Relaxed structures from a DFT study of the reaction B-O + H2 → B-H + H-O of one molecule with one B-O bond in borophosphosilicate glass with three B and two P to 14 Si (modelled as Si28B6P4O75)

They can include metastable forms, forms that only their symmetry keeps from distorting, and reference structures, such as a clean host or a free molecule. Many lattices were held, and may come from another functional. Learned potentials proposed many of the starting structures, and made any amorphous part.

A cell of the film with the gas or its products, at a minimum along the reaction's path (6 B, 2 H, 75 O, 4 P and 28 Si atoms), relaxed in r2SCAN+rVV10:
115
Lattice="11.586 -0.1033 0.2494 -0.1051 11.793 0.2544 0.2481 0.2535 11.7058" pbc="T T T"
O 8.363 1.202 0.394
Si 7.237 2.38 0.369
O -0.05 9.609 0.579
Si 1.785 6.891 0.701
O 2.137 8.502 0.718
O 0.202 6.71 0.896
O 5.864 1.766 0.989
O 9.49 7.987 1.054
O 1.884 10.94 1.124
Si 5.427 10.339 1.179
O 7.017 10.684 1.243
O 7.708 3.619 1.27
B 5.898 7.687 1.373
O 9.512 5.415 1.74
O 5.181 8.82 1.663
Si 10.313 6.782 1.765
O 11.587 0.745 1.937
O 2.644 6.166 1.875
Si 1.355 0.058 2.067
O 4.736 11.361 2.234
O 2.486 1.145 2.349
O 9.952 2.824 2.314
Si 8.887 4.04 2.287
Si 5.479 1.021 2.371
O 6.04 6.778 2.382
O 9.249 0.252 2.935
Si 10.423 1.385 2.863
O 6.757 0.89 3.329
O 4.472 1.913 3.267
O 10.551 7.275 3.324
B 3.128 1.738 3.376
Si 2.64 6.155 3.489
O 0.942 10.889 3.579
O 8.239 4.297 3.74
Si 5.596 7.022 3.938
O 1.313 7.059 3.895
Si 8.028 0.192 4
O 3.973 6.856 4.079
O 2.495 4.73 4.188
O 10.897 1.611 4.414
O 11.178 5.076 4.443
P 11.379 6.518 4.412
O 2.477 2.183 4.48
O 5.934 8.493 4.469
O 7.584 10.478 4.707
O 6.448 5.981 4.81
B 1.461 10.522 4.78
Si 7.519 4.804 5.08
O 2.733 10.879 5.126
O 8.481 1.06 5.297
Si 2.805 3.562 5.261
Si 6.451 9.624 5.478
O 0.663 9.782 5.598
Si 9.948 1.587 5.728
O 6.718 3.569 5.724
O 4.346 3.717 5.706
O 11.028 7.319 5.692
H 2.399 7.522 5.796
O 5.219 10.596 5.87
B 5.512 3.204 6.221
O 8.641 5.282 6.169
Si 0.42 8.386 6.343
Si 3.723 10.863 6.419
O 9.877 2.987 6.487
O 1.832 3.579 6.553
O 1.824 7.586 6.569
O 10.576 0.493 6.766
O 7.079 8.939 6.805
O 3.738 0.504 6.875
O 5.528 2.311 7.244
Si 9.392 4.318 7.245
H 4.37 7.869 7.385
O 3.246 9.783 7.511
O 0.922 1.369 7.799
O 10.744 4.994 7.897
B 3.493 8.511 7.912
O 11.19 8.522 7.936
Si 4.373 1.477 7.998
Si 1.709 2.79 7.96
P 11.076 0.661 8.246
Si 7.407 9.279 8.349
O 8.353 4 8.427
O 8.914 9.88 8.434
O 3.166 2.418 8.544
O 1.008 6.145 8.839
O 5.803 4.591 8.883
O 3.567 5.435 8.874
Si 10.436 9.571 8.889
O 6.222 10.266 8.858
O 11.262 10.975 8.893
O 0.827 3.71 8.961
O 2.832 8.027 8.997
O 10.201 1.399 9.145
O 5.081 0.707 9.211
B 4.883 5.531 9.249
P 11.526 4.909 9.267
O 7.399 7.979 9.297
Si 2.482 6.526 9.43
Si 7.282 4.322 9.564
O 5.245 6.618 10.016
Si 5.925 11.343 10.034
O 7.641 5.661 10.418
Si 6.774 7.02 10.429
O 10.487 8.905 10.352
O 10.704 4.997 10.46
O 1.931 10.341 10.452
O 7.4 11.826 10.499
O 7.149 3.084 10.572
O 2.455 6.447 11.037
O 5.182 10.731 11.346
O 9.549 10.834 11.817
O 6.716 7.76 11.853
Si 10.339 9.445 11.857
P 1.694 10.061 11.853
Si 8.223 11.729 11.892

A cell of the film after the reaction (6 B, 2 H, 75 O, 4 P and 28 Si atoms), relaxed in r2SCAN+rVV10:
115
Lattice="11.586 -0.1033 0.2494 -0.1051 11.793 0.2544 0.2481 0.2535 11.7058" pbc="T T T"
O 8.355 1.162 0.426
Si 7.237 2.347 0.41
O -0.066 9.61 0.546
Si 1.798 6.907 0.734
O 0.211 6.68 0.839
O 2.119 8.523 0.782
O 9.483 7.935 0.942
O 5.851 1.731 1.003
O 1.862 10.979 1.064
Si 5.406 10.31 1.188
O 7 10.643 1.248
O 7.689 3.574 1.335
B 5.917 7.668 1.373
O 5.163 8.783 1.645
O 9.509 5.383 1.694
Si 10.308 6.751 1.68
O 11.599 0.753 1.944
O 2.643 6.192 1.916
Si 1.367 0.057 2.055
Si 8.885 4.039 2.314
O 4.72 11.326 2.251
Si 5.469 0.982 2.388
O 2.488 1.143 2.372
O 9.958 2.83 2.35
O 6.101 6.784 2.394
Si 10.444 1.39 2.879
O 9.273 0.257 2.953
O 10.52 7.303 3.215
O 6.758 0.835 3.325
O 4.482 1.881 3.302
B 3.129 1.765 3.386
Si 2.635 6.285 3.54
O 0.973 10.844 3.542
O 8.259 4.345 3.768
O 1.273 7.181 3.825
Si 5.63 7.063 3.939
Si 8.054 0.214 4.017
O 4.01 6.956 4.049
O 2.48 4.882 4.283
P 11.354 6.613 4.338
O 10.935 1.609 4.428
O 2.47 2.303 4.442
O 11.184 5.168 4.431
O 6.032 8.534 4.435
B 1.546 10.514 4.731
O 6.452 6.014 4.838
O 7.68 10.509 4.792
O 2.804 10.945 5.041
Si 7.525 4.84 5.109
O 8.481 1.164 5.266
Si 2.81 3.654 5.265
Si 6.508 9.643 5.487
O 10.922 7.46 5.564
O 0.824 9.767 5.607
Si 9.96 1.629 5.722
O 4.359 3.769 5.701
O 6.728 3.599 5.754
O 5.277 10.631 5.838
B 5.509 3.213 6.204
O 8.647 5.304 6.21
Si 0.35 8.41 6.287
Si 3.76 10.822 6.356
O 9.943 3.035 6.479
O 1.626 7.442 6.547
O 1.849 3.635 6.571
O 10.514 0.511 6.776
O 7.07 8.936 6.832
O 3.724 0.396 6.929
H 1.411 6.677 7.108
O 5.495 2.26 7.171
H 4.385 7.702 7.218
Si 9.426 4.339 7.259
O 3.279 9.633 7.32
O 0.906 1.389 7.732
B 3.543 8.379 7.751
O 11.039 8.614 7.818
Si 1.717 2.787 7.942
O 10.781 5.024 7.924
Si 4.369 1.436 7.978
P 11.059 0.701 8.237
Si 7.376 9.296 8.375
O 3.164 2.386 8.516
O 8.417 3.976 8.454
O 8.845 9.978 8.483
O 1.094 6.105 8.836
O 5.858 4.534 8.899
O 3.61 5.348 8.941
O 2.916 7.945 8.882
Si 10.381 9.633 8.856
O 6.161 10.245 8.884
O 11.237 11.02 8.9
O 0.836 3.682 8.974
O 10.224 1.467 9.15
O 5.092 0.731 9.222
P 11.566 4.893 9.288
B 4.937 5.467 9.269
O 7.424 7.986 9.31
Si 2.572 6.498 9.464
Si 7.338 4.295 9.588
O 5.293 6.579 10.002
Si 5.897 11.341 10.052
O 10.504 8.917 10.29
O 7.691 5.652 10.416
Si 6.813 7.005 10.429
O 1.952 10.257 10.433
O 10.773 5.023 10.495
O 7.376 11.813 10.514
O 7.197 3.072 10.61
O 2.527 6.508 11.059
O 5.148 10.739 11.363
Si 10.337 9.427 11.802
P 1.687 10.052 11.843
O 9.526 10.804 11.792
O 6.731 7.739 11.852
Si 8.203 11.698 11.903

A cell of the film with the gas or its products, at a minimum along the reaction's path (6 B, 2 H, 75 O, 4 P and 28 Si atoms), relaxed in r2SCAN+rVV10:
115
Lattice="11.6022 -0.2262 0.2442 -0.2275 11.764 -0.137 0.246 -0.1383 11.7051" pbc="T T T"
O 1.556 8.876 -0.02
Si 5.876 8.548 0.106
O 10.785 0.452 0.336
O 8.417 1.554 0.297
O 4.855 9.774 0.335
O 9.887 3.646 0.636
O 5.259 7.121 0.573
O 8.337 10.827 0.751
O 2.578 3.34 0.867
Si 10.282 5.176 0.947
O 7.231 8.758 0.959
Si 9.339 0.47 1.054
O 0.212 5.506 1.217
O 4.839 0.576 1.305
P 1.967 9.136 1.447
Si 4.275 10.78 1.444
B 7.952 9.771 1.516
O 2.634 10.56 1.472
O 4.433 4.851 1.685
O 6.96 5.572 1.842
Si 5.425 6.128 1.848
P 3.084 4.115 1.985
O 2.815 8.085 2.011
O 9.328 5.807 2.073
O 0.591 9.295 2.182
B 0.96 5.88 2.298
B 8.056 6.178 2.394
O 9.533 0.87 2.625
O 2.158 5.25 2.573
O 8.305 9.726 2.828
O 5.016 10.41 2.823
O 0.525 6.819 3.187
O 5.124 6.837 3.247
O 3.379 3.261 3.263
O 7.891 7.176 3.302
Si 0.151 8.361 3.483
O 10.188 8.279 3.929
Si 8.612 8.518 3.857
O 7.529 0.948 4.045
P 9.092 0.801 4.122
H 7.902 4.136 4.435
Si 4.615 10.279 4.378
O 3.019 10.465 4.444
O 5.349 2.253 4.65
O 9.525 2.202 4.706
Si 3.84 2.807 4.752
H 7.452 4.626 4.773
Si 4.997 7.236 4.79
O 0.89 8.952 4.763
O 9.383 11.45 4.764
O 5.03 8.842 4.959
Si 6.346 1.099 5.172
O 0.368 1.945 5.205
O 5.373 11.443 5.207
O 2.932 1.595 5.307
O 3.598 6.64 5.329
O 7.96 8.733 5.316
O 1.357 5.074 5.462
Si 1.856 10.008 5.472
O 6.263 6.699 5.679
O 3.737 4.068 5.761
B 0.059 5.274 5.817
Si 10.612 2.447 5.909
O 1.131 11.373 5.949
Si 1.542 1.212 6.04
O 10.74 4.059 5.995
Si 2.847 5.404 6.026
Si 7.485 7.563 6.326
O 11.286 6.304 6.5
O 6.988 1.549 6.58
O 8.793 6.582 6.618
O 2.559 9.204 6.674
O 10.155 1.906 7.348
P 10.144 7.045 7.288
O 10.367 8.479 7.346
O 1.461 1.824 7.533
O 2.69 5.751 7.586
O 7.005 8.158 7.734
Si 6.911 1.289 8.172
Si 3.097 9.357 8.169
O 4.528 8.667 8.364
O 5.761 0.205 8.494
O 3.151 10.937 8.5
O 8.307 0.702 8.715
O 10.114 6.327 8.695
Si 9.793 1.323 8.802
Si 5.861 7.894 8.83
O 3.668 1.778 8.889
Si 2.111 2.223 8.958
O 6.563 2.666 8.952
O 5.585 6.308 9.011
Si 2.259 5.375 9.097
Si 4.322 0.334 9.202
O 2.014 3.795 9.177
O 2.026 8.678 9.152
O 10.782 0.177 9.365
O 0.88 6.071 9.514
B 4.801 5.553 9.839
O 9.83 2.546 9.883
O 3.473 5.86 10.039
Si 11.051 6.512 10.026
O 1.331 1.476 10.157
O 6.425 8.424 10.238
Si 1.02 9.133 10.311
O 0.705 10.687 10.303
O 5.304 4.449 10.434
O 11.26 8.062 10.427
Si 6.327 3.228 10.46
Si 11.805 0.121 10.627
O 4.437 0.186 10.804
O 7.763 3.685 11.059
Si 9.1 2.818 11.31
O 10.302 5.816 11.254
O 5.723 2.103 11.446
B 5.07 0.961 11.742

A cell of the film with the gas or its products, at a minimum along the reaction's path (6 B, 2 H, 75 O, 4 P and 28 Si atoms), relaxed in r2SCAN+rVV10:
115
Lattice="11.6022 -0.2262 0.2442 -0.2275 11.764 -0.137 0.246 -0.1383 11.7051" pbc="T T T"
O 1.769 8.895 0.027
Si 5.909 8.486 0.057
O 8.323 1.502 0.199
O 5.029 9.819 0.304
O 10.684 0.4 0.404
O 9.965 3.502 0.41
O 5.227 7.125 0.617
O 7.327 8.623 0.823
O 8.213 10.798 0.756
O 2.6 3.269 0.864
Si 9.202 0.444 1.041
Si 10.283 4.959 1.007
O 5.073 0.655 1.195
O 0.212 5.163 1.272
O 2.805 10.735 1.36
Si 4.456 10.878 1.371
P 2.162 9.31 1.474
B 7.914 9.676 1.464
O 4.498 4.772 1.581
O 6.983 5.513 1.794
Si 5.453 6.069 1.823
P 3.131 4.1 1.93
B 1.014 5.832 2.139
O 3.031 8.338 2.134
O 9.314 5.37 2.222
O 0.779 9.541 2.185
O 2.267 5.328 2.43
B 8.108 5.983 2.412
O 9.329 0.923 2.594
O 0.602 6.981 2.726
O 8.188 9.614 2.79
O 5.092 10.524 2.804
O 3.399 3.317 3.258
O 5.139 6.67 3.27
O 8.028 7.039 3.263
Si 0.235 8.433 3.292
O 10.265 8.362 3.687
Si 8.669 8.434 3.781
O 7.323 0.962 4.002
P 8.883 0.776 4.08
Si 4.622 10.247 4.321
O 3.016 10.338 4.369
O 0.916 8.773 4.706
O 9.159 11.376 4.659
O 9.339 2.128 4.75
O 5.216 2.311 4.833
Si 3.691 2.839 4.778
Si 5.064 7.193 4.777
O 5.13 8.811 4.842
H 10.795 5.801 4.861
Si 6.214 1.096 5.204
O 2.78 1.583 5.214
O 0.222 1.94 5.177
O 5.243 11.437 5.233
O 1.259 5.533 5.25
O 8.119 8.609 5.286
O 3.685 6.674 5.426
Si 1.822 9.929 5.376
O 6.354 6.652 5.631
B 11.599 5.747 5.736
O 1.005 11.289 5.684
O 3.41 4.084 5.773
Si 1.402 1.125 5.928
Si 10.408 2.213 5.994
Si 2.703 5.536 5.998
Si 7.523 7.539 6.337
O 10.483 3.787 6.4
O 6.991 1.472 6.567
H 9.661 4.232 6.646
O 2.48 9.272 6.688
O 8.796 6.577 6.834
O 11.302 6.317 6.966
O 10.019 1.343 7.285
O 1.329 1.562 7.476
O 10.262 8.578 7.522
O 2.453 5.835 7.556
P 10.101 7.134 7.557
O 6.883 8.209 7.647
Si 6.811 1.24 8.155
Si 2.999 9.49 8.184
O 5.517 0.321 8.399
O 4.5 8.965 8.385
O 2.93 11.069 8.535
O 5.163 6.445 8.734
Si 5.715 7.964 8.732
O 8.097 0.491 8.782
Si 9.641 0.98 8.801
O 3.445 1.905 8.94
Si 1.846 2.189 8.868
O 6.584 2.677 8.869
O 1.578 3.761 8.889
Si 2.044 5.293 9.016
O 9.989 6.505 8.998
Si 4.134 0.465 9.202
O 1.988 8.725 9.178
O 10.6 -0.125 9.49
B 4.688 5.528 9.639
O 9.746 2.328 9.723
O 0.81 6.084 9.67
O 3.358 5.444 9.943
O 1.071 1.49 10.097
O 5.558 4.683 10.241
O 6.355 8.254 10.177
Si 6.372 3.323 10.348
Si 11.02 6.568 10.27
Si 1.096 9.157 10.44
O 0.759 10.71 10.478
Si 11.69 0.037 10.694
O 11.326 8.094 10.694
O 4.392 0.305 10.787
O 7.835 3.686 10.944
Si 9.095 2.71 11.162
O 5.658 2.267 11.331
O 10.29 5.878 11.512
B 5.111 1.078 11.665

A cell of the film after the reaction (6 B, 2 H, 75 O, 4 P and 28 Si atoms), relaxed in r2SCAN+rVV10:
115
Lattice="11.6022 -0.2262 0.2442 -0.2275 11.764 -0.137 0.246 -0.1383 11.7051" pbc="T T T"
O 1.72 8.893 0.041
Si 5.933 8.501 0.062
O 8.369 1.543 0.175
O 10.016 3.549 0.32
O 5.014 9.818 0.264
O 10.706 0.402 0.444
O 5.255 7.136 0.618
O 8.189 10.87 0.814
O 2.621 3.266 0.856
O 7.327 8.677 0.858
Si 10.311 4.994 0.962
Si 9.218 0.497 1.062
O 5.068 0.653 1.176
O 0.241 5.204 1.224
Si 4.454 10.872 1.345
O 2.802 10.723 1.355
P 2.151 9.301 1.479
B 7.939 9.717 1.495
O 4.513 4.775 1.577
O 7 5.515 1.789
Si 5.471 6.072 1.818
P 3.146 4.098 1.924
B 1.029 5.837 2.132
O 3.03 8.32 2.114
O 9.333 5.361 2.181
O 0.785 9.528 2.225
O 2.278 5.323 2.423
B 8.133 5.981 2.394
O 9.357 1.036 2.596
O 0.607 6.959 2.76
O 8.299 9.613 2.795
O 5.113 10.506 2.767
O 8.07 7.035 3.248
O 3.407 3.314 3.254
O 5.154 6.672 3.261
Si 0.271 8.412 3.342
O 10.307 8.33 3.801
Si 8.708 8.419 3.798
O 7.349 1.073 3.986
P 8.903 0.87 4.08
Si 4.66 10.252 4.295
O 3.056 10.351 4.364
O 9.146 11.447 4.642
O 1 8.737 4.735
O 9.382 2.197 4.792
O 5.216 2.321 4.843
Si 3.691 2.839 4.778
H 10.74 5.555 4.85
Si 5.053 7.191 4.767
O 5.139 8.809 4.826
O 0.206 1.792 5.132
Si 6.239 1.126 5.193
O 2.786 1.576 5.212
O 1.245 5.468 5.229
O 5.308 11.443 5.185
O 8.089 8.611 5.274
O 3.658 6.671 5.385
Si 1.899 9.898 5.398
O 6.329 6.649 5.636
B 11.556 5.607 5.712
O 1.073 11.239 5.748
O 3.414 4.082 5.775
Si 1.422 1.08 5.923
Si 10.453 2.13 6.037
Si 2.689 5.528 5.974
Si 7.5 7.54 6.329
O 7.012 1.486 6.562
O 10.639 3.658 6.577
O 2.596 9.25 6.696
O 8.772 6.589 6.817
O 11.27 6.259 6.905
O 10.02 1.222 7.29
O 1.308 1.583 7.453
H 10.502 3.805 7.523
O 2.441 5.845 7.531
P 10.097 7.107 7.505
O 10.312 8.545 7.468
O 6.867 8.221 7.639
Si 6.792 1.268 8.145
Si 3.04 9.52 8.209
O 5.476 0.375 8.352
O 4.544 9.039 8.485
O 2.913 11.104 8.522
O 8.053 0.499 8.807
Si 9.61 0.941 8.813
O 5.128 6.492 8.759
Si 5.738 7.99 8.762
O 3.403 1.945 8.946
Si 1.804 2.213 8.851
O 6.568 2.703 8.861
O 1.508 3.784 8.856
Si 2.03 5.302 8.99
O 9.998 6.489 8.959
Si 4.11 0.509 9.185
O 2.013 8.754 9.186
O 10.544 -0.147 9.557
B 4.68 5.539 9.637
O 9.74 2.344 9.658
O 0.818 6.122 9.65
O 3.348 5.398 9.916
O 1.018 1.516 10.074
O 5.569 4.713 10.24
Si 11.021 6.607 10.232
O 6.433 8.241 10.19
Si 6.378 3.348 10.342
Si 1.095 9.183 10.43
O 0.78 10.74 10.481
O 11.312 8.143 10.628
Si 11.677 0.045 10.716
O 4.396 0.342 10.764
O 7.852 3.711 10.913
Si 9.12 2.743 11.115
O 5.681 2.287 11.337
O 10.301 5.939 11.493
B 5.118 1.098 11.654

A cell of the film after the reaction (6 B, 2 H, 75 O, 4 P and 28 Si atoms), relaxed in r2SCAN+rVV10:
115
Lattice="11.586 -0.1033 0.2494 -0.1051 11.793 0.2544 0.2481 0.2535 11.7058" pbc="T T T"
O 8.476 1.2 0.382
Si 7.375 2.399 0.358
O 2.281 8.566 0.564
Si 1.915 6.952 0.708
O 1.872 11.007 0.892
O 5.994 1.792 0.973
O 0.343 6.8 0.981
O 9.661 8.036 1.113
O 7.867 3.641 1.239
Si 5.496 10.377 1.195
B 5.955 7.708 1.338
O 7.087 10.709 1.262
O 5.243 8.847 1.631
O 9.673 5.433 1.771
Si 10.449 6.818 1.846
O 11.551 0.621 1.941
O 2.788 6.293 1.901
O 4.809 11.407 2.247
Si 1.273 11.782 2.208
O 2.462 1.113 2.265
Si 5.518 1.095 2.347
O 10.061 2.807 2.347
Si 9.025 4.052 2.288
O 6.122 6.803 2.342
Si 10.44 1.334 2.881
O 9.189 0.286 2.976
O 4.432 2.013 3.106
B 3.102 1.768 3.258
O 6.72 1.019 3.41
O 10.638 7.278 3.42
O 1.107 10.708 3.393
Si 2.746 6.207 3.526
O 8.328 4.291 3.721
Si 5.699 7.048 3.905
O 1.406 7.076 3.921
Si 7.984 0.285 4.064
O 4.107 6.832 4.097
O 2.56 4.749 4.16
O 10.951 1.509 4.43
O 2.472 2.194 4.38
O 11.306 5.04 4.414
O 6.013 8.546 4.374
P 11.508 6.482 4.464
B 1.394 10.458 4.702
O 6.601 6.05 4.774
O 7.463 10.611 4.818
Si 7.607 4.825 5.051
Si 2.83 3.548 5.201
O 2.581 10.895 5.232
O 8.507 1.138 5.342
O 0.478 9.774 5.432
Si 6.363 9.639 5.482
O 4.374 3.668 5.65
Si 10.008 1.578 5.748
O 6.751 3.619 5.682
O 11.191 7.178 5.806
O 5.04 10.472 5.904
O 8.734 5.272 6.143
B 5.556 3.211 6.168
Si 0.433 8.448 6.363
O 10.001 2.994 6.477
O 1.868 3.504 6.508
Si 3.605 10.892 6.473
O 1.903 7.939 6.679
O 10.597 0.482 6.812
O 6.967 8.928 6.8
O 3.761 0.517 6.94
H 4.08 7.961 6.985
O 5.588 2.314 7.191
Si 9.455 4.306 7.23
B 3.026 8.26 7.512
O 3.061 9.867 7.673
O 0.979 1.3 7.834
Si 1.752 2.75 7.936
O 10.77 4.984 7.935
O 11.058 8.631 7.86
Si 4.447 1.529 8.009
P 11.093 0.678 8.289
Si 7.315 9.315 8.322
O 8.795 9.987 8.349
O 8.373 3.974 8.367
O 3.215 2.438 8.54
H 2.812 10.132 8.613
Si 10.284 9.614 8.84
O 0.852 3.648 8.931
O 5.835 4.523 8.909
O 3.584 5.311 8.947
O 1.019 6.075 8.907
O 2.871 7.88 8.872
O 6.159 10.32 8.857
O 11.176 10.986 9.002
O 5.173 0.802 9.24
O 10.254 1.492 9.156
P 11.544 4.835 9.298
B 4.904 5.451 9.281
O 7.357 8.018 9.263
Si 2.517 6.449 9.447
Si 7.345 4.315 9.537
O 5.268 6.561 10.016
Si 5.98 11.399 10.053
O 2.302 10.382 10.244
O 7.701 5.687 10.34
O 10.219 8.863 10.267
Si 6.79 7.019 10.388
O 10.724 4.865 10.496
O 7.489 11.793 10.503
O 7.279 3.089 10.564
O 2.521 6.45 11.058
O 5.232 10.818 11.374
P 1.868 10.085 11.609
O 6.752 7.77 11.809
Si 10.376 9.42 11.764
O 0.356 9.819 11.802
O 9.644 10.84 11.869
Si 8.309 11.727 11.906
